Relaxed surfaces of InNNi3 (Pm-3m)

Miller indices refer to the conventional cell with roughly a = 3.8 Å. A slab's termination, or an adsorbate's site, needn't be the most stable one. Unless it was free, the lattice is the bulk crystal's, which may come from another functional.

A (210) slab (12 In, 12 N and 36 Ni atoms), relaxed in r2SCAN:
60
Lattice="7.6747 0 0 0 8.5806 0 0 0 24.6367" pbc="T T F"
In 0.053 4.996 7.057
Ni 1.894 0.717 7.598
N 2.008 7.602 8.083
Ni 7.631 7.556 8.102
N 5.76 7.663 8.122
In 4.013 1.896 8.166
Ni 1.758 3.3 8.203
Ni 5.86 3.61 8.174
Ni 3.912 7.776 8.189
In 7.434 1.67 8.424
Ni 1.832 5.949 8.851
Ni 5.858 6.03 8.909
Ni 5.702 0.01 9.734
N 1.93 4.27 9.732
Ni 3.83 4.279 9.758
N 5.732 4.343 9.806
Ni 1.969 8.35 9.843
Ni 7.673 4.332 9.883
Ni 5.746 2.563 10.538
In 3.879 6.795 10.638
Ni 1.912 2.603 10.652
In 7.653 6.863 10.666
Ni 3.836 0.848 11.396
N 1.917 0.856 11.366
N 5.743 0.881 11.422
Ni 7.662 0.882 11.392
Ni 1.918 5.153 11.489
Ni 5.768 5.131 11.554
In 0 3.43 12.35
In 3.837 3.435 12.287
Ni 1.92 7.704 12.294
Ni 5.757 7.741 12.343
Ni 1.93 1.733 13.083
Ni 5.756 1.712 13.148
N 1.905 5.983 13.215
Ni 3.824 5.983 13.245
Ni 7.673 6.017 13.24
N 5.754 6.008 13.271
In 3.816 0.001 13.971
In 0.041 0.07 13.998
Ni 5.749 4.261 13.985
Ni 1.909 4.301 14.098
N 1.895 2.521 14.831
Ni 3.836 2.532 14.754
Ni 5.806 7.095 14.794
N 5.767 2.595 14.904
Ni 7.668 2.585 14.879
Ni 1.865 6.855 14.902
Ni 2.021 0.834 15.728
Ni 5.67 0.915 15.785
In 3.596 5.194 16.213
Ni 5.595 3.565 16.434
Ni 0.074 7.669 16.447
Ni 2.022 3.254 16.463
In 0.175 4.968 16.47
N 1.923 7.782 16.514
Ni 3.793 7.889 16.535
N 5.845 7.843 16.553
Ni 5.732 6.147 17.039
In 3.89 1.869 17.579
